Relaxed structures from a DFT study of these cases:
- an O vacancy near the interface of amorphous Al2O3 on amorphous InGaZn4O7
- an O vacancy with added N near the interface of amorphous Al2O3 on amorphous InGaZn4O7

They can include metastable forms and reference structures, such as a clean host or a free molecule. Learned potentials proposed many of the starting structures, and made any amorphous part.

A periodic cell (Al52Ga11In11NO154Zn44, net moment 1 μB), relaxed in r2SCAN:
273
Lattice="11 0 0 0 11 0 0 0 25.5228" pbc="T T T"
Zn 3.568 4.386 0.048
Al 3.624 1.343 0.05
Zn 0.557 1.322 0.204
O 5.519 3.88 0.171
O 8.566 7.744 0.169
Al 10.686 4.569 0.351
Zn 2.248 6.962 0.379
Zn 10.52 7.895 0.442
Zn 5.092 8.626 0.378
Ga 6.648 0.492 0.516
O 7.01 9.722 0.575
In 7.566 5.807 0.665
O 3.211 8.835 0.79
Zn 8.618 2.296 1.427
O 2.992 5.593 1.44
O 6.01 7.19 1.429
O 3.955 1.86 1.708
O 10.424 1.548 1.83
O 6.874 1.356 2.123
O 7.761 3.975 2.062
O 10.854 4.463 2.141
O 0.875 7.594 2.09
In 7.749 8.443 2.117
In 5.702 3.188 2.276
Zn 4.461 6.512 2.387
Zn 1.355 5.69 2.584
O 8.691 6.588 2.561
Zn 2.368 8.889 2.629
Zn 10.716 10.884 2.786
O 9.543 9.35 2.948
O 1.671 10.669 3.037
Ga 3.05 0.944 3.057
Zn 0.33 2.765 3.168
O 4.86 4.867 3.322
Zn 10.483 7.67 3.525
In 8.942 4.808 3.64
O 3.797 7.902 3.625
O 6.954 9.584 3.642
O 2.157 2.422 3.805
O 4.398 10.976 3.833
Zn 6.303 0.623 3.861
O 5.5 2.512 4.376
O 1.951 5.458 4.448
Zn 5.28 8.937 4.442
Ga 8.644 10.012 4.596
O 10.195 3.354 4.706
In 3.422 3.83 4.675
O 10.279 0.159 4.78
Zn 5.736 5.734 4.828
O 0.921 8.367 4.847
O 9.956 6.295 5.032
Zn 2.606 7.296 5.078
Zn 1.019 10.314 5.181
O 7.564 5.008 5.274
O 7.673 0.437 5.355
O 6.342 7.371 5.558
Zn 4.286 0.485 5.718
In 0.378 4.812 5.746
O 8.911 8.631 5.788
Zn 9.428 1.569 5.909
Ga 8.117 6.854 5.904
O 4.646 4.654 6.097
O 2.427 0.21 6.177
In 6.451 3.227 6.18
O 5.11 9.751 6.202
O 1.841 3.564 6.636
In 10.743 7.933 6.592
O 3.252 7.741 6.836
Zn 6.661 10.809 6.925
O 5.39 1.456 7.024
Zn 1.524 1.633 7.016
O 8.198 2.458 7.148
Zn 5.329 8.15 7.24
O 0.584 6.154 7.42
Zn 2.77 9.596 7.437
O 0.739 9.482 7.481
O 10.704 1.482 7.577
O 8.746 6.883 7.721
Zn 4.694 5.119 7.978
O 6.263 4.045 8.202
Zn 2.349 6.784 8.22
Zn 9.711 2.869 8.534
Ga 1.995 3.822 8.499
O 5.604 6.767 8.529
O 6.778 9.654 8.467
Zn 4.248 1.18 8.571
Zn 0.015 10.846 8.632
O 2.557 2.094 8.847
Zn 7.001 2.358 8.8
Zn 7.308 5.623 8.855
Zn 10.26 5.719 8.933
O 3.845 10.294 8.912
O 3.121 5.121 9.104
In 8.363 8.498 9.125
O 8.808 4.477 9.333
O 0.412 3.999 9.392
O 9.489 10.147 9.714
O 5.686 1.409 9.923
O 2.376 7.707 9.857
O 8.578 2.054 10.079
Zn 5.71 10.251 10.095
O 10.437 7.155 10.226
O 1.15 10.963 10.229
O 7.534 7.09 10.416
Zn 5.525 7.289 10.387
In 2.84 9.596 10.673
Ga 8.55 0.39 10.841
In 2.141 1.69 10.942
Ga 1.076 7.254 11.046
Ga 8.437 3.695 11.103
Zn 3.474 5.106 11.201
O 4.776 8.853 11.244
O 6.616 3.933 11.312
Zn 0.418 4.398 11.346
Ga 5.415 2.486 11.4
O 3.687 3.183 11.412
Zn 10.784 9.985 11.394
O 7.125 10.476 11.44
Zn 8.987 6.952 11.723
O 3.41 0.276 11.83
O 9.624 4.96 11.823
O 4.94 6.144 11.927
O 1.706 5.76 12.037
O 1.187 8.805 12.027
O 0.729 2.665 12.134
O 9.778 0.419 12.2
O 9.397 8.653 12.629
Zn 6.479 5.314 12.748
O 8.499 2.694 12.901
Zn 4.742 7.841 12.973
Zn 7.75 9.583 13.032
Ga 10.207 1.979 13.116
N 5.622 1.637 13.162
Al 4.103 0.484 13.402
O 8.013 6.232 13.603
Zn 0.014 8.589 13.674
Zn 9.677 5.275 13.777
O 3.016 7.515 13.863
Al 2.013 6.051 13.997
Ga 7.13 2.417 14.112
Zn 1.576 2.748 14.109
Zn 4.382 3.221 14.075
O 6.341 8.319 14.101
O 3.204 1.687 14.249
O 2.795 4.419 14.204
O 0.224 6.681 14.201
O 6.199 4.108 14.332
O 0.257 1.257 14.394
O 10.606 3.762 14.386
O 4.215 9.965 14.352
O 7.235 10.612 14.628
O 1.248 9.616 14.824
Al 2.858 8.888 14.941
Al 7.583 7.316 14.96
Al 5.791 9.762 15.257
Al 0.395 0.004 15.539
O 7.837 1.893 15.767
O 9.055 7.846 15.824
O 1.81 5.972 15.944
Al 8.15 0.183 15.983
O 4.364 5.705 16.016
Al 0.193 6.717 16.025
O 9.743 10.437 15.959
O 4.606 3.245 16.148
Al 10.799 3.8 16.113
Al 2.985 4.443 16.133
Al 5.915 4.793 16.053
O 1.529 3.253 16.247
O 6.851 6.38 16.24
O 5.335 0.164 16.553
O 10.108 5.434 16.58
O 3.186 8.385 16.589
O 6.339 8.89 16.706
O 0.949 0.528 17.043
O 7.408 4.159 16.973
Al 9.752 8.971 16.961
Al 4.859 1.786 17.108
O 0.347 8.184 17.059
O 9.884 2.88 17.233
Al 3.537 6.495 17.421
Al 1.639 1.998 17.52
Al 7.988 2.546 17.514
Al 8.55 5.385 17.528
O 7.746 10.99 17.723
Al 6.435 7.462 17.807
Al 1.931 8.644 17.834
O 3.306 1.539 17.941
O 3.078 4.732 17.925
Al 6.084 10.241 17.977
O 6.188 2.334 18.202
O 5.043 6.553 18.448
O 7.797 6.607 18.578
O 2.432 7.19 18.633
O 9.499 9.423 18.666
O 2.23 10.031 18.839
O 1.111 2.935 18.919
O 8.808 1.893 19.073
Al 10.216 3.074 19.092
O 9.177 4.57 19.082
O 6 8.82 19.092
Al 8.948 0.131 19.233
Al 3.337 0.342 19.25
O 5.097 0.131 19.325
Al 2.519 4.18 19.479
Al 5.756 3.09 19.718
O 3.955 3.103 20.1
O 6.468 4.683 20.057
O 1.144 5.287 20.07
Al 5.204 5.921 20.091
O 0.741 8.404 20.147
Al 10.014 8.491 20.062
Al 8.199 5.614 20.152
O 10.685 0.247 20.264
Al 2.033 6.953 20.34
Al 1.191 10.138 20.424
O 9.364 6.975 20.473
O 3.579 5.573 20.642
Al 5.051 8.635 20.578
O 7.766 10.806 20.556
O 2.457 0.417 20.793
Al 6.113 0.337 20.859
O 10.539 3.026 20.935
O 3.319 8.33 20.986
O 5.917 2.061 21.148
O 5.864 7.149 21.199
Al 0.576 4.356 21.425
O 9.525 9.177 21.643
Al 10.749 1.426 21.667
O 5.306 9.98 21.665
Al 4.266 2.624 21.845
O 2.193 3.753 22.048
O 8.375 5.538 22.028
O 1.838 6.633 22.147
Al 9.037 7.287 22.194
Al 8.415 10.479 22.227
O 0.96 10.057 22.364
O 9.241 1.125 22.526
Al 3.29 5.326 22.514
Al 2.357 0.312 22.585
O 3.97 1.141 22.773
O 4.721 4.075 22.815
Al 2.981 8.062 22.758
O 1.071 1.608 22.937
O 6.846 0.312 23.004
O 10.791 4.802 22.968
O 7.64 7.928 23.01
Al 5.981 7.209 23.09
O 4.216 6.818 23.169
Al 8.959 4.571 23.344
O 10.443 7.485 23.283
O 7.556 3.368 23.402
Al 10.625 9.301 23.38
Al 5.077 10.56 23.391
O 3.264 9.84 23.496
Al 7.907 1.65 23.558
Al 0.825 6.347 23.666
Al 1.649 3.254 23.777
O 8.974 9.94 23.896
Al 6.043 4.206 24.004
O 2.282 5.081 24.094
O 5.759 8.858 24.096
O 6.541 5.869 24.213
O 1.945 7.858 24.236
Al 7.708 8.883 24.555
O 3.029 2.729 24.76
Al 2.127 9.563 25.02
O 5.052 0.407 25.09
O 0.4 3.15 25.111
O 9.078 4.723 25.128
O 0.302 9.532 25.095
O 8.025 1.466 25.284
O 0.345 6.137 25.434
O 2.18 0.314 25.514

A periodic cell (Al52Ga11In11NO154Zn44, charge +1), relaxed in r2SCAN:
273
Lattice="11 0 0 0 11 0 0 0 25.5228" pbc="T T T"
O 2.186 0.319 0.011
Al 3.628 1.352 0.045
Zn 3.57 4.384 0.051
Zn 0.56 1.329 0.191
O 5.52 3.886 0.17
O 8.568 7.752 0.177
Zn 2.273 6.945 0.348
Al 10.685 4.578 0.352
Zn 10.525 7.902 0.438
Zn 5.097 8.637 0.385
Ga 6.652 0.5 0.517
O 7.014 9.731 0.585
In 7.567 5.82 0.662
O 3.213 8.831 0.789
Zn 8.621 2.315 1.412
O 2.998 5.596 1.444
O 6.018 7.199 1.437
O 3.961 1.881 1.702
O 10.426 1.563 1.826
O 6.88 1.367 2.125
O 7.766 3.991 2.062
O 10.855 4.473 2.145
O 0.871 7.606 2.099
In 7.749 8.454 2.126
In 5.712 3.2 2.27
Zn 4.465 6.523 2.382
Zn 1.356 5.706 2.574
O 8.707 6.608 2.578
Zn 2.37 8.885 2.614
Zn 10.689 10.898 2.764
Ga 3.056 0.959 3.036
O 9.54 9.359 2.972
O 1.669 10.68 3.027
Zn 0.334 2.778 3.164
O 4.88 4.883 3.322
Zn 10.482 7.671 3.52
In 8.946 4.82 3.639
O 3.802 7.911 3.628
O 6.957 9.582 3.668
O 2.16 2.421 3.815
O 4.395 10.985 3.826
Zn 6.311 0.624 3.852
O 5.489 2.518 4.379
O 1.956 5.466 4.445
Zn 5.272 8.951 4.451
In 3.439 3.845 4.649
Ga 8.655 10.013 4.618
O 10.201 3.37 4.71
O 10.293 0.171 4.784
Zn 5.748 5.763 4.826
O 0.947 8.4 4.851
O 9.959 6.326 5.052
Zn 2.621 7.296 5.08
Zn 1.081 10.357 5.057
O 7.57 5.02 5.275
O 7.675 0.443 5.361
O 6.358 7.386 5.593
Zn 4.281 0.519 5.697
In 0.383 4.831 5.74
Zn 9.425 1.581 5.898
Ga 8.138 6.86 5.925
O 8.922 8.658 5.851
O 4.646 4.676 6.089
O 2.418 0.206 6.189
In 6.447 3.254 6.173
O 5.058 9.76 6.217
O 1.833 3.557 6.636
In 10.785 7.979 6.584
O 3.272 7.713 6.845
Zn 6.641 10.806 6.904
O 5.387 1.466 7.02
Zn 1.494 1.641 6.972
O 8.201 2.482 7.139
Zn 5.348 8.146 7.251
O 0.584 6.166 7.42
Zn 2.823 9.591 7.401
O 10.7 1.468 7.584
O 0.82 9.374 7.653
O 8.712 6.86 7.754
Zn 4.69 5.163 7.957
O 6.246 4.06 8.208
Zn 2.319 6.828 8.24
O 6.76 9.638 8.442
Zn 4.233 1.186 8.546
Zn 9.706 2.87 8.526
Ga 1.979 3.831 8.482
O 5.577 6.792 8.593
Zn 0.028 10.829 8.617
Zn 7.003 2.365 8.771
O 2.582 2.132 8.908
Zn 7.284 5.627 8.889
Zn 10.232 5.736 8.895
O 3.856 10.298 8.937
O 3.113 5.118 9.095
In 8.348 8.495 9.118
O 8.804 4.476 9.345
O 0.398 3.995 9.376
O 9.482 10.143 9.698
O 5.671 1.43 9.902
O 2.466 7.633 9.942
Zn 5.7 10.247 10.05
O 8.565 2.044 10.076
O 10.452 7.138 10.228
O 1.131 10.987 10.239
O 7.519 7.11 10.45
Zn 5.516 7.368 10.438
In 2.798 9.6 10.655
Ga 8.538 0.374 10.826
In 2.104 1.722 10.944
Ga 8.459 3.687 11.098
Zn 3.45 5.216 11.097
Ga 1.076 7.252 11.062
O 6.643 3.959 11.313
Zn 0.389 4.442 11.301
O 4.745 8.928 11.346
Ga 5.449 2.522 11.353
Zn 10.758 9.968 11.368
O 7.117 10.437 11.401
O 3.755 3.287 11.59
Zn 9.005 6.963 11.721
O 9.612 4.968 11.844
O 3.305 0.298 11.865
O 4.939 6.138 11.956
O 1.173 8.815 12.017
O 0.716 2.718 12.127
O 1.687 5.755 12.055
O 9.759 0.403 12.201
O 9.385 8.673 12.609
Zn 6.563 5.375 12.712
O 8.517 2.691 12.906
Zn 4.726 7.796 13.032
Zn 7.723 9.569 13.027
N 5.712 1.541 13.075
Ga 10.215 1.941 13.1
Al 4.361 0.225 13.191
Zn 4.337 3.735 13.627
O 8.034 6.259 13.627
Zn 10.986 8.61 13.667
Zn 9.662 5.256 13.797
O 2.977 7.497 13.87
O 4.427 1.807 13.969
Al 1.928 6.075 14.023
Ga 7.12 2.446 14.108
Zn 1.441 2.919 14.109
O 6.323 8.295 14.129
O 2.683 4.407 14.213
O 0.166 6.701 14.194
O 0.444 1.243 14.279
O 6.176 4.123 14.288
O 10.581 3.745 14.443
O 4.219 9.922 14.359
O 7.216 10.576 14.638
O 1.24 9.61 14.808
Al 2.833 8.867 14.949
Al 7.581 7.319 14.999
Al 5.787 9.738 15.31
Al 0.412 0.021 15.499
O 7.82 1.893 15.749
O 9.071 7.862 15.835
O 1.73 5.947 15.929
O 9.75 10.474 15.908
Al 8.135 0.186 15.971
O 4.326 5.721 15.98
Al 0.125 6.748 16.03
Al 5.872 4.76 16.05
O 1.541 3.225 16.241
O 4.581 3.286 16.2
Al 10.806 3.842 16.176
Al 3.009 4.408 16.164
O 6.851 6.355 16.26
O 5.325 0.141 16.574
O 10.062 5.45 16.593
O 3.176 8.379 16.591
O 6.37 8.875 16.731
O 0.958 0.533 17.003
O 7.386 4.135 16.955
Al 9.759 9.019 16.955
Al 4.864 1.797 17.095
O 0.344 8.214 17.053
O 9.885 2.869 17.24
Al 3.527 6.501 17.425
Al 1.637 1.987 17.541
Al 7.98 2.536 17.52
Al 8.492 5.386 17.526
O 7.756 10.995 17.713
Al 6.423 7.458 17.835
Al 1.922 8.653 17.847
O 3.308 1.532 17.935
O 3.047 4.755 17.931
Al 6.092 10.246 18.005
O 6.193 2.314 18.206
O 5.033 6.533 18.442
O 7.778 6.607 18.6
O 2.429 7.2 18.636
O 9.504 9.441 18.663
O 2.226 10.05 18.834
O 1.101 2.943 18.916
O 8.8 1.896 19.082
Al 10.201 3.079 19.105
O 9.151 4.565 19.073
O 5.977 8.814 19.099
Al 8.953 0.14 19.247
O 5.105 0.133 19.346
Al 3.348 0.347 19.258
Al 2.516 4.194 19.495
Al 5.755 3.084 19.716
O 3.951 3.105 20.099
O 6.461 4.679 20.058
O 1.132 5.297 20.071
Al 5.198 5.916 20.095
O 0.739 8.415 20.135
Al 10.011 8.494 20.057
Al 8.196 5.613 20.16
O 10.686 0.261 20.264
Al 2.023 6.962 20.343
Al 1.19 10.148 20.426
O 9.368 6.975 20.472
O 3.568 5.576 20.641
Al 5.038 8.637 20.591
O 7.761 10.803 20.556
O 2.457 0.425 20.795
Al 6.114 0.341 20.889
O 10.533 3.037 20.941
O 3.306 8.338 20.988
O 5.916 2.069 21.154
O 5.853 7.148 21.201
Al 0.567 4.371 21.431
O 9.525 9.181 21.638
Al 10.748 1.436 21.672
O 5.301 9.977 21.678
Al 4.269 2.63 21.847
O 2.184 3.766 22.049
O 8.37 5.547 22.03
O 1.83 6.64 22.149
Al 9.034 7.297 22.192
Al 8.415 10.48 22.227
O 0.959 10.063 22.363
O 9.238 1.128 22.523
Al 3.285 5.336 22.518
Al 2.358 0.319 22.587
O 3.97 1.148 22.777
O 4.716 4.085 22.816
Al 2.971 8.073 22.76
O 1.07 1.613 22.942
O 6.842 0.321 22.993
O 10.785 4.815 22.974
O 7.636 7.937 23.009
Al 5.976 7.217 23.093
O 4.209 6.832 23.173
Al 8.954 4.581 23.348
O 10.435 7.495 23.289
O 7.554 3.377 23.402
Al 10.624 9.31 23.383
Al 5.073 10.562 23.4
O 3.26 9.849 23.504
Al 7.904 1.658 23.553
Al 0.814 6.355 23.666
Al 1.647 3.264 23.777
O 8.972 9.947 23.896
Al 6.041 4.215 24.002
O 2.281 5.093 24.101
O 5.761 8.866 24.105
O 6.538 5.878 24.216
O 1.933 7.87 24.235
Al 7.708 8.888 24.558
O 3.026 2.735 24.757
Al 2.125 9.571 25.026
O 5.056 0.412 25.094
O 0.399 3.159 25.112
O 9.076 4.73 25.133
O 0.3 9.548 25.1
O 8.024 1.473 25.279
O 0.348 6.145 25.439

A periodic cell (Al52Ga11In11NO154Zn44, charge +1), relaxed in r2SCAN:
273
Lattice="11 0 0 0 11 0 0 0 25.5228" pbc="T T T"
O 2.189 0.31 0.015
Zn 3.576 4.381 0.049
Al 3.631 1.343 0.052
Zn 0.565 1.323 0.189
O 5.524 3.881 0.174
O 8.573 7.75 0.18
Zn 2.282 6.938 0.344
Al 10.692 4.574 0.353
Zn 10.533 7.896 0.43
Zn 5.101 8.631 0.378
Ga 6.657 0.498 0.511
O 7.016 9.726 0.583
In 7.572 5.817 0.66
O 3.219 8.824 0.788
Zn 8.623 2.31 1.414
O 3.001 5.592 1.447
O 6.021 7.198 1.446
O 3.965 1.863 1.712
O 10.43 1.557 1.826
O 6.885 1.36 2.121
O 7.766 3.99 2.06
O 10.856 4.47 2.149
O 0.873 7.601 2.099
In 7.755 8.456 2.122
In 5.712 3.193 2.27
Zn 4.469 6.51 2.388
Zn 1.359 5.704 2.577
O 8.705 6.61 2.588
Zn 2.373 8.879 2.611
Zn 10.703 10.891 2.762
Ga 3.054 0.948 3.048
O 9.546 9.357 2.969
O 1.672 10.666 3.039
Zn 0.326 2.771 3.169
O 4.863 4.864 3.334
Zn 10.48 7.66 3.517
In 8.941 4.814 3.64
O 3.804 7.904 3.632
O 6.963 9.604 3.662
O 2.155 2.415 3.812
O 4.394 10.98 3.847
Zn 6.31 0.623 3.853
O 5.529 2.498 4.369
Zn 5.287 8.933 4.434
O 1.949 5.473 4.454
Ga 8.663 10.014 4.611
O 10.188 3.357 4.716
In 3.407 3.843 4.665
O 10.29 0.171 4.782
Zn 5.733 5.74 4.84
O 0.932 8.379 4.859
O 9.949 6.311 5.052
Zn 2.616 7.309 5.088
Zn 1.06 10.334 5.089
O 7.561 5.01 5.277
O 7.694 0.448 5.376
O 6.34 7.375 5.582
Zn 4.273 0.483 5.725
In 0.373 4.821 5.747
O 8.904 8.649 5.83
Zn 9.426 1.564 5.918
Ga 8.123 6.854 5.912
O 4.647 4.633 6.096
O 2.413 0.188 6.188
In 6.45 3.224 6.163
O 5.122 9.755 6.194
O 1.828 3.557 6.63
In 10.754 7.952 6.588
O 3.279 7.753 6.855
Zn 6.66 10.813 6.926
O 5.384 1.45 7.028
Zn 1.506 1.627 6.999
O 8.188 2.456 7.161
Zn 5.342 8.176 7.264
O 0.586 6.165 7.42
Zn 2.736 9.594 7.463
O 10.685 1.471 7.573
O 0.746 9.427 7.586
O 8.723 6.862 7.735
Zn 4.686 5.107 7.97
O 6.271 4.049 8.194
Zn 2.342 6.789 8.225
O 6.727 9.597 8.447
Ga 1.988 3.811 8.492
O 5.598 6.752 8.522
Zn 4.237 1.186 8.579
Zn 9.723 2.87 8.553
Zn 0.003 10.843 8.641
O 2.532 2.074 8.833
Zn 6.996 2.364 8.807
Zn 7.308 5.62 8.857
Zn 10.256 5.724 8.921
O 3.839 10.292 8.925
O 3.115 5.112 9.088
In 8.356 8.483 9.122
O 8.803 4.476 9.341
O 0.401 3.995 9.379
O 9.454 10.149 9.701
O 5.686 1.409 9.92
O 2.393 7.68 9.881
O 8.572 2.053 10.081
Zn 5.68 10.239 10.09
O 10.427 7.146 10.232
O 1.122 10.958 10.25
O 7.519 7.079 10.415
Zn 5.505 7.271 10.385
In 2.819 9.585 10.685
Ga 8.527 0.387 10.832
In 2.131 1.685 10.941
Ga 8.424 3.692 11.113
Ga 1.069 7.24 11.051
Zn 3.463 5.098 11.197
O 4.767 8.84 11.239
O 6.604 3.929 11.309
Zn 0.406 4.391 11.337
Ga 5.399 2.481 11.41
O 3.67 3.176 11.364
Zn 10.754 9.967 11.397
O 7.101 10.46 11.421
Zn 8.976 6.94 11.724
O 3.411 0.271 11.822
O 9.615 4.953 11.828
O 4.931 6.137 11.925
O 1.697 5.744 12.038
O 1.169 8.798 12.022
O 0.702 2.654 12.115
O 9.737 0.395 12.206
O 9.387 8.655 12.613
Zn 6.472 5.311 12.749
O 8.496 2.696 12.908
Zn 4.742 7.836 12.979
Zn 7.738 9.586 13.028
Ga 10.197 1.959 13.097
N 5.577 1.679 13.188
Al 4.094 0.488 13.399
O 8.012 6.231 13.598
Zn 0.001 8.584 13.679
Zn 9.684 5.273 13.783
O 3.012 7.51 13.855
Al 2.015 6.04 13.995
Ga 7.119 2.398 14.113
Zn 1.54 2.764 14.117
Zn 4.402 3.182 14.085
O 6.344 8.329 14.089
O 3.158 1.699 14.221
O 2.812 4.399 14.195
O 0.218 6.681 14.189
O 6.196 4.117 14.334
O 0.264 1.243 14.366
O 10.635 3.765 14.388
O 4.209 9.971 14.351
O 7.231 10.628 14.615
O 1.246 9.612 14.813
Al 2.856 8.883 14.939
Al 7.58 7.323 14.959
Al 5.788 9.773 15.258
Al 0.397 -0.001 15.532
O 7.839 1.896 15.764
O 9.06 7.851 15.808
O 1.797 5.95 15.921
O 9.743 10.438 15.945
Al 8.149 0.185 15.981
O 4.357 5.699 16.011
Al 0.191 6.721 16.016
O 4.602 3.235 16.139
Al 10.81 3.812 16.125
Al 2.987 4.436 16.134
Al 5.918 4.803 16.056
O 1.534 3.246 16.248
O 6.832 6.393 16.227
O 5.339 0.168 16.549
O 10.109 5.44 16.576
O 3.183 8.374 16.584
O 6.354 8.898 16.698
O 0.948 0.531 17.032
O 7.413 4.169 16.967
O 0.35 8.185 17.049
Al 9.753 8.973 16.956
Al 4.864 1.785 17.119
O 9.884 2.89 17.233
Al 3.547 6.492 17.427
Al 1.643 1.994 17.524
Al 7.992 2.55 17.514
Al 8.567 5.376 17.543
O 7.75 10.995 17.72
Al 6.44 7.464 17.802
Al 1.932 8.64 17.835
O 3.308 1.537 17.942
O 3.079 4.729 17.922
Al 6.091 10.243 17.977
O 6.193 2.346 18.201
O 5.053 6.545 18.443
O 7.805 6.608 18.568
O 2.436 7.185 18.63
O 9.503 9.425 18.66
O 2.235 10.032 18.832
O 1.113 2.934 18.918
O 8.813 1.895 19.071
Al 10.221 3.072 19.099
O 9.184 4.571 19.09
O 5.995 8.819 19.083
Al 8.955 0.134 19.234
O 5.107 0.137 19.32
Al 3.344 0.339 19.251
Al 2.525 4.18 19.481
Al 5.763 3.095 19.723
O 3.961 3.106 20.101
O 6.476 4.689 20.059
O 1.149 5.286 20.07
Al 5.21 5.924 20.093
O 0.744 8.404 20.138
Al 10.015 8.495 20.06
Al 8.201 5.617 20.157
O 10.69 0.248 20.262
Al 2.036 6.953 20.339
Al 1.196 10.138 20.421
O 9.361 6.981 20.472
O 3.583 5.575 20.64
Al 5.053 8.638 20.576
O 7.771 10.805 20.554
O 2.462 0.417 20.79
Al 6.12 0.34 20.861
O 10.546 3.025 20.939
O 3.321 8.333 20.982
O 5.923 2.064 21.15
O 5.869 7.154 21.198
Al 0.582 4.357 21.428
O 9.532 9.179 21.644
Al 10.756 1.425 21.669
O 5.309 9.984 21.663
Al 4.272 2.627 21.847
O 8.381 5.542 22.032
O 2.199 3.756 22.053
O 1.841 6.634 22.146
Al 9.04 7.291 22.195
Al 8.419 10.48 22.227
O 0.967 10.057 22.361
O 9.246 1.125 22.524
Al 3.297 5.331 22.515
Al 2.364 0.312 22.582
O 3.975 1.144 22.774
O 4.726 4.079 22.818
Al 2.982 8.068 22.754
O 1.077 1.606 22.943
O 6.851 0.315 23.002
O 10.799 4.805 22.971
O 7.645 7.929 23.015
Al 5.984 7.215 23.091
O 4.219 6.826 23.169
Al 8.967 4.574 23.346
O 10.444 7.488 23.288
O 7.562 3.374 23.404
Al 10.63 9.306 23.377
Al 5.082 10.565 23.39
O 3.268 9.845 23.499
Al 7.912 1.654 23.553
Al 0.825 6.349 23.663
Al 1.655 3.256 23.779
O 8.979 9.943 23.897
Al 6.049 4.21 24.005
O 2.293 5.088 24.101
O 5.767 8.864 24.099
O 6.54 5.875 24.221
O 1.945 7.864 24.232
Al 7.714 8.886 24.557
O 3.03 2.727 24.765
Al 2.132 9.564 25.021
O 5.059 0.409 25.092
O 0.405 3.155 25.114
O 9.084 4.73 25.132
O 0.308 9.54 25.096
O 8.033 1.47 25.28
O 0.358 6.139 25.438
